Relaxed structures: P63mc BeO(10-10) on P312 SrGeTeO6(11-20)

4 cells of BeO(10-10) on 1 of SrGeTeO6(11-20), with [1-210] along [0001]; the film is strained by +0.5% and +0.4% in the plane and −0.2% along its normal. The learned potential PET-MAD placed the film on the substrate, for up to three pairs of terminations. DFT then relaxed up to 6 Å on each side of the interface, with the rest of the substrate held and the rest of the film rigid, and the same atoms of each slab alone.

The interface (56 Be, 8 Ge, 104 O, 8 Sr and 8 Te atoms), relaxed in r2SCAN+rVV10:
184
Lattice="5.3973 0 0 0 8.7767 0 0 0 50.4" pbc="T T F"
O 3.788 6.067 7.109
O 3.788 2.665 7.196
O 4.374 8.753 7.949
O 1.926 0.047 8.248
Ge 3.187 1.461 8.212
Sr 5.305 4.234 8.171
Te 3.145 7.31 8.259
O 1.681 2.544 9.095
O 1.727 6.219 9.084
O 3.883 1.658 9.913
O 3.917 7.04 9.969
O 3.716 4.399 10.085
Sr 0.233 0.004 10.43
Te 2.647 2.912 10.723
Ge 2.661 5.836 10.743
O 1.507 4.414 11.219
O 1.593 1.637 11.718
O 1.619 7.112 11.653
O 3.696 5.949 12.328
O 3.685 2.79 12.352
O 3.773 0.013 12.665
Ge 2.699 1.463 13.27
Sr 0 4.388 13.27
Te 2.699 7.314 13.27
O 1.624 0.013 13.875
O 1.624 2.712 14.223
O 1.624 6.052 14.245
O 3.773 1.664 14.828
O 3.773 7.1 14.85
O 3.773 4.401 15.199
Sr 0 0 15.803
Te 2.699 2.926 15.803
Ge 2.699 5.851 15.803
O 1.624 4.401 16.408
O 1.624 1.664 16.779
O 1.624 7.1 16.757
O 3.773 2.712 17.384
O 3.773 6.052 17.361
O 3.773 0.013 17.732
Ge 2.699 1.463 18.337
Sr 0 4.388 18.337
Te 2.699 7.314 18.337
O 1.624 0.013 18.942
O 1.624 2.712 19.29
O 1.624 6.052 19.313
O 3.773 1.664 19.895
O 3.773 7.1 19.917
O 3.773 4.401 20.266
Sr 0 0 20.871
Te 2.699 2.926 20.871
Ge 2.699 5.851 20.871
O 1.624 4.401 21.476
O 1.687 1.58 21.799
O 1.704 7.183 21.769
O 3.786 6.043 22.437
O 3.76 2.717 22.489
O 3.862 0.031 22.889
Ge 2.714 1.431 23.392
Te 2.729 7.334 23.396
Sr 5.252 4.379 23.556
O 1.662 0.008 24.058
O 1.478 2.592 24.171
O 1.483 6.106 24.18
O 3.652 1.795 25.085
O 3.651 6.979 25.057
O 3.517 4.44 25.694
Te 2.299 2.968 25.824
Ge 2.261 5.801 25.796
O 1.034 4.359 25.95
Sr 0.102 8.643 26.32
O 1.614 6.803 26.992
O 1.657 1.811 27.086
Be 1.677 6.92 28.611
O 4.379 8.416 28.6
Be 1.665 2.452 28.702
O 1.704 4.012 28.67
O 4.372 4.024 28.672
O 1.632 8.491 28.745
Be 4.37 2.56 28.991
Be 4.371 6.912 28.951
Be 2.997 0.213 29.341
Be 0.348 4.59 29.283
Be 3.02 4.585 29.334
Be 0.323 0.21 29.426
O 0.306 1.865 29.416
O 3.034 1.862 29.408
O 0.326 6.261 29.371
O 3.018 6.266 29.366
Be 0.335 2.429 31.004
Be 3.007 2.42 30.998
O 0.328 4.062 30.968
O 3.025 4.061 30.975
Be 0.338 6.787 30.977
Be 3.004 6.798 30.976
O 0.304 8.442 30.988
O 3.029 8.445 30.964
Be 1.673 0.198 31.729
Be 4.362 0.206 31.741
O 1.671 1.861 31.738
O 4.369 1.87 31.737
Be 1.673 4.591 31.723
Be 4.375 4.594 31.722
O 1.672 6.255 31.732
O 4.369 6.257 31.722
Be 1.671 2.409 33.288
Be 4.369 2.409 33.288
O 1.671 4.06 33.29
O 4.37 4.06 33.29
Be 1.671 6.797 33.288
Be 4.369 6.797 33.288
O 1.671 8.449 33.29
O 4.37 8.449 33.29
Be 0.321 0.215 34.062
Be 3.02 0.215 34.062
O 0.321 1.867 34.061
O 3.02 1.867 34.061
Be 0.321 4.603 34.062
Be 3.02 4.603 34.062
O 0.321 6.255 34.061
O 3.02 6.255 34.061
Be 0.321 2.409 35.612
Be 3.02 2.409 35.612
O 0.321 4.06 35.614
O 3.02 4.06 35.614
Be 0.321 6.797 35.612
Be 3.02 6.797 35.612
O 0.321 8.449 35.614
O 3.02 8.449 35.614
Be 1.671 0.215 36.386
Be 4.369 0.215 36.386
O 1.671 1.867 36.385
O 4.37 1.867 36.385
Be 1.671 4.603 36.386
Be 4.369 4.603 36.386
O 1.671 6.255 36.385
O 4.37 6.255 36.385
Be 1.671 2.409 37.936
Be 4.369 2.409 37.936
O 1.671 4.06 37.938
O 4.37 4.06 37.938
Be 1.671 6.797 37.936
Be 4.369 6.797 37.936
O 1.671 8.449 37.938
O 4.37 8.449 37.938
Be 0.321 0.215 38.711
Be 3.02 0.215 38.711
O 0.321 1.867 38.709
O 3.02 1.867 38.709
Be 0.321 4.603 38.711
Be 3.02 4.603 38.711
O 0.321 6.255 38.709
O 3.02 6.255 38.709
Be 0.321 2.395 40.269
Be 3.019 2.395 40.269
O 0.321 4.058 40.264
O 3.02 4.058 40.264
Be 0.321 6.784 40.269
Be 3.019 6.784 40.269
O 0.321 8.446 40.264
O 3.02 8.446 40.264
Be 1.671 0.227 40.987
Be 4.369 0.227 40.987
O 1.67 1.861 41.015
O 4.368 1.861 41.015
Be 1.671 4.615 40.987
Be 4.369 4.615 40.987
O 1.67 6.249 41.015
O 4.368 6.249 41.015
O 1.669 4.056 42.612
O 4.368 4.056 42.612
O 1.669 8.444 42.612
O 4.368 8.444 42.612
Be 1.669 2.39 42.672
Be 4.368 2.39 42.672
Be 1.669 6.778 42.672
Be 4.368 6.778 42.672
Be 0.32 0.352 43.079
Be 3.018 0.352 43.079
Be 0.32 4.741 43.079
Be 3.018 4.741 43.079
O 0.32 1.838 43.298
O 3.018 1.838 43.298
O 0.32 6.227 43.298
O 3.018 6.227 43.298

The strained slab of P63mc BeO(10-10) alone (56 Be and 56 O atoms), relaxed in r2SCAN+rVV10:
112
Lattice="5.3973 0 0 0 8.7767 0 0 0 28" pbc="T T F"
O 1.668 4.037 6.69
O 4.367 4.037 6.69
O 1.668 8.425 6.69
O 4.367 8.425 6.69
Be 1.668 2.553 6.901
Be 4.367 2.553 6.901
Be 1.668 6.941 6.901
Be 4.367 6.941 6.901
Be 0.319 0.202 7.31
Be 3.018 0.202 7.31
Be 0.319 4.59 7.31
Be 3.017 4.59 7.309
O 0.319 1.871 7.374
O 3.017 1.871 7.374
O 0.319 6.26 7.374
O 3.018 6.26 7.374
Be 0.319 2.423 9.004
Be 3.018 2.423 9.004
O 0.319 4.059 8.98
O 3.017 4.06 8.979
Be 0.319 6.811 9.004
Be 3.018 6.811 9.004
O 0.319 8.448 8.98
O 3.018 8.448 8.98
Be 1.668 0.202 9.725
Be 4.367 0.201 9.725
O 1.669 1.869 9.731
O 4.367 1.869 9.731
Be 1.668 4.59 9.725
Be 4.367 4.59 9.725
O 1.668 6.257 9.731
O 4.367 6.257 9.731
Be 1.668 2.412 11.289
Be 4.367 2.412 11.289
O 1.669 4.063 11.291
O 4.367 4.063 11.291
Be 1.668 6.8 11.289
Be 4.367 6.8 11.289
O 1.669 8.452 11.291
O 4.367 8.452 11.291
Be 0.319 0.218 12.063
Be 3.018 0.218 12.063
O 0.319 1.869 12.062
O 3.018 1.869 12.062
Be 0.319 4.606 12.063
Be 3.018 4.606 12.063
O 0.319 6.258 12.062
O 3.018 6.258 12.062
Be 0.319 2.412 13.613
Be 3.018 2.412 13.613
O 0.319 4.063 13.615
O 3.018 4.063 13.615
Be 0.319 6.8 13.613
Be 3.018 6.8 13.613
O 0.319 8.452 13.615
O 3.018 8.452 13.615
Be 1.668 0.218 14.387
Be 4.367 0.218 14.387
O 1.669 1.869 14.386
O 4.367 1.869 14.386
Be 1.668 4.606 14.387
Be 4.367 4.606 14.387
O 1.669 6.258 14.386
O 4.367 6.258 14.386
Be 1.668 2.412 15.937
Be 4.367 2.412 15.937
O 1.669 4.063 15.939
O 4.367 4.063 15.939
Be 1.668 6.8 15.937
Be 4.367 6.8 15.937
O 1.669 8.452 15.939
O 4.367 8.452 15.939
Be 0.319 0.218 16.712
Be 3.018 0.218 16.712
O 0.319 1.869 16.71
O 3.018 1.869 16.71
Be 0.319 4.606 16.712
Be 3.018 4.606 16.712
O 0.319 6.258 16.71
O 3.018 6.258 16.71
Be 0.319 2.398 18.269
Be 3.017 2.398 18.269
O 0.319 4.061 18.265
O 3.018 4.061 18.265
Be 0.319 6.786 18.269
Be 3.017 6.786 18.269
O 0.319 8.449 18.265
O 3.018 8.449 18.265
Be 1.668 0.229 18.988
Be 4.367 0.229 18.988
O 1.667 1.864 19.016
O 4.366 1.864 19.016
Be 1.668 4.618 18.988
Be 4.367 4.618 18.988
O 1.667 6.252 19.016
O 4.366 6.252 19.016
O 1.667 4.059 20.613
O 4.366 4.059 20.613
O 1.667 8.447 20.613
O 4.366 8.447 20.613
Be 1.667 2.393 20.673
Be 4.366 2.393 20.673
Be 1.667 6.781 20.673
Be 4.366 6.781 20.673
Be 0.318 0.355 21.08
Be 3.016 0.355 21.08
Be 0.318 4.744 21.08
Be 3.016 4.744 21.08
O 0.318 1.841 21.299
O 3.016 1.841 21.299
O 0.318 6.229 21.299
O 3.016 6.229 21.299
